Relaxed surfaces of MoLa2O6 (P-3)

Miller indices refer to the conventional cell with roughly a = 5.5 Å, c = 4.3 Å. A slab's termination, or an adsorbate's site, needn't be the most stable one. Unless it was free, the lattice is the bulk crystal's, which may come from another functional.

A (0001) slab (6 La, 3 Mo and 18 O atoms), relaxed in r2SCAN:
27
Lattice="5.5476 0 0 -2.7738 4.8044 0 0 0 26.502" pbc="T T F"
O 1.538 0.418 7.915
O 4.416 1.123 7.915
O 2.367 3.263 7.915
La 0 3.203 8.117
Mo 0 0 8.839
O 0.386 1.618 9.969
O -1.566 3.661 9.969
O 1.18 4.33 9.969
La 2.774 1.601 10.194
La 0 3.203 12.076
O 1.558 0.491 12.237
O 4.344 1.104 12.237
O 2.42 3.21 12.237
Mo 0 0 13.251
O 0.354 1.594 14.265
O -1.57 3.701 14.265
O 1.216 4.314 14.265
La 2.774 1.601 14.426
La 0 3.203 16.308
O 1.594 0.474 16.533
O 4.34 1.143 16.533
O 2.388 3.187 16.533
Mo 0 0 17.663
La 2.774 1.601 18.385
O 0.407 1.542 18.587
O -1.642 3.681 18.587
O 1.235 4.386 18.587

A (10-12) slab (12 La, 6 Mo and 36 O atoms), relaxed in r2SCAN:
54
Lattice="5.5476 0 0 0 10.5137 0 0 0 28.1379" pbc="T T F"
O 1.377 8.559 7.812
O 4.248 8.122 8.088
O 2.387 6.24 8.895
Mo 2.637 8.116 8.934
La 5.499 6.236 8.958
O 4.571 4.11 9.475
O 2.955 9.879 9.599
La 5.38 9.753 9.805
O 1.696 3.397 9.997
O 5.217 1.578 10.36
O 1.175 7.918 10.371
O 4.119 7.305 10.573
Mo 0.05 3.432 10.832
La 2.773 1.515 10.996
O 0.422 5.301 11.249
La 2.819 5.469 11.344
O 1.498 10.207 11.938
O 4.023 3.379 11.998
O 4.337 9.712 12.053
O 1.134 2.682 12.407
La 5.533 7.637 12.597
O 2.475 7.767 12.858
Mo 2.754 9.571 13.251
O 3.168 0.997 13.448
O 4.311 5.735 13.55
La 0.024 0.991 13.687
O 1.468 5.238 13.703
O 1.306 9.545 14.435
La 2.75 3.278 14.451
O 4.011 9.048 14.588
O 5.153 3.273 14.69
Mo 0.02 5.212 14.887
O 0.299 7.016 15.28
La 2.788 7.146 15.541
O 1.64 1.587 15.731
O 4.298 0.89 16.14
O 3.985 5.071 16.085
O 1.276 4.576 16.2
La 5.503 9.314 16.794
O 2.351 9.482 16.888
La 0.001 2.755 17.142
Mo 2.724 0.838 17.306
O 4.203 7.478 17.564
O 3.105 2.691 17.778
O 1.599 6.865 17.767
O 1.077 0.872 18.141
La 2.941 5.03 18.333
O 5.366 4.904 18.539
O 3.751 0.159 18.663
Mo 0.137 6.667 19.204
O 0.387 8.543 19.243
La 2.822 8.547 19.18
O 4.074 6.661 20.05
O 1.397 6.224 20.326

A (10-11) slab (8 La, 4 Mo and 24 O atoms), relaxed in r2SCAN:
36
Lattice="5.5476 0 0 2.7738 6.4259 0 0 0 28.1912" pbc="T T F"
O 4.395 5.649 7.605
O 7.204 5.442 8.241
O 3.019 1.152 8.943
Mo 5.514 5.725 8.906
O 5.319 3.701 9.348
La 5.427 1.206 9.367
La 2.769 3.876 9.642
O 4.086 5.859 10.276
O 6.926 5.482 10.804
O 1.587 2.217 11.019
O 4.383 1.808 11.407
O 3.16 3.936 12.206
La 5.592 4.148 12.169
Mo 2.745 2.097 12.546
La 5.524 0.108 12.697
O 2.414 0.216 12.777
O 1.252 2.421 13.594
O 3.99 1.881 13.992
O 7.105 5.104 14.199
O 4.295 4.564 14.597
O 0.36 0.344 15.414
La 2.797 0.451 15.494
Mo 2.803 4.889 15.645
La 5.504 2.837 16.022
O 2.388 3.049 15.985
O 6.713 5.177 16.784
O 3.96 4.768 17.172
O 4.169 1.503 17.387
O 1.462 1.126 17.916
La 2.778 3.109 18.549
O 5.776 3.284 18.843
La 5.668 5.78 18.824
O 2.529 5.833 19.248
Mo 5.581 1.261 19.285
O 3.892 1.543 19.951
O 1.153 1.336 20.586

A (11-21) slab (10 La, 5 Mo and 30 O atoms), relaxed in r2SCAN with the first 15 atoms held:
45
Lattice="6.999 0 0 0.4032 6.9874 0 0 0 26.2111" pbc="T T F"
O 4.737 3.793 11.247
O 1.853 6.84 11.239
La 3.688 1.279 11.414
La 0.306 2.491 12.471
O 2.545 3.917 12.647
O 6.659 6.965 12.638
O 4.059 6.026 12.847
Mo 4.397 4.151 13.106
O 4.735 2.276 13.364
O 2.135 1.337 13.573
O 6.25 4.384 13.564
La 1.489 5.81 13.74
La 4.703 0.035 14.797
O 6.942 1.461 14.973
O 4.057 4.509 14.964
O 2.792 2.14 6.62
O 0.189 1.705 7.623
La 4.937 0.102 7.998
Mo 1.957 1.743 8.059
O 4.606 4.938 8.256
O 2.403 0.056 8.463
O 7.263 6.039 8.995
O 4.07 1.963 9.057
La 6.123 3.488 9.143
O 1.67 3.071 9.34
La 2.962 5.001 9.925
O 5.116 6.482 10.386
O 6.43 1.478 10.516
Mo 7.023 6.502 10.798
O 0.305 4.709 11.175
O 1.49 3.592 15.036
Mo 1.772 1.799 15.413
O 2.365 6.823 15.695
O 3.679 1.82 15.825
La 5.833 3.301 16.286
O 7.124 5.23 16.871
La 2.671 4.813 17.068
O 1.531 2.263 17.216
O 4.725 6.339 17.154
O 5.989 1.259 17.748
O 4.188 3.364 17.955
La 3.454 1.212 18.213
Mo 6.837 6.558 18.152
O 1.607 6.597 18.588
O 6.003 6.161 19.591
